Relaxed structures from a DFT study of the aqueous equilibrium [Ag(CN)2]⁻ + CN⁻ ⇌ [Ag(CN)3]²⁻; ligand, in any protonation state: cyanide

They can include metastable forms and fragments. Learned potentials proposed many of the starting structures.

A dissolved species (1 Ag, 3 C and 3 N atoms, charge -2, singlet), relaxed in B3LYP-D4 in a continuum of water:
7
pbc="F F F"
Ag -0.004 -0.007 0.013
C 1.195 1.058 -1.466
N 1.838 1.632 -2.262
C -2.176 0.077 -0.115
N -3.344 0.135 -0.2
C 0.98 -1.142 1.59
N 1.51 -1.753 2.439

A dissolved species with 12 outer waters (1 Ag, 3 C, 24 H, 3 N and 12 O atoms, charge -2, singlet), relaxed in B3LYP-D4 in a continuum of water:
43
pbc="F F F"
Ag 1.97 -2.232 1.242
C 2.549 -0.254 0.511
N 2.724 0.801 0.03
C -0.164 -2.578 0.934
N -1.318 -2.617 0.729
C 3.333 -3.648 2.12
N 4.078 -4.421 2.588
O 1.62 1.729 -4.052
H 0.824 2.267 -4.173
H 1.324 0.947 -3.517
O -4.747 -0.176 1.45
H -4.635 0.571 0.819
H -4.584 -0.993 0.923
O -1.576 1.599 0.426
H -0.739 2.112 0.561
H -1.692 1.036 1.23
O 1.032 -0.401 -2.466
H 0.106 -0.406 -2.109
H 1.583 -0.195 -1.691
O -2.18 -0.157 2.472
H -1.819 -0.971 2.08
H -3.133 -0.167 2.204
O -1.499 -0.416 -1.43
H -1.512 0.348 -0.801
H -1.489 -1.193 -0.842
O 3.158 2.811 -2
H 2.648 2.454 -2.766
H 3.048 2.133 -1.297
O -4.204 2.04 -0.186
H -4.32 1.861 -1.131
H -3.228 1.998 -0.037
O 5.872 -6.299 3.634
H 5.342 -6.926 4.147
H 5.218 -5.648 3.279
O -4.086 -2.546 0.161
H -4.161 -2.499 -0.804
H -3.115 -2.604 0.336
O 0.782 2.906 0.835
H 0.974 3.632 0.194
H 1.445 2.22 0.619
O 1.55 4.796 -1.047
H 0.866 4.962 -1.713
H 2.155 4.125 -1.46
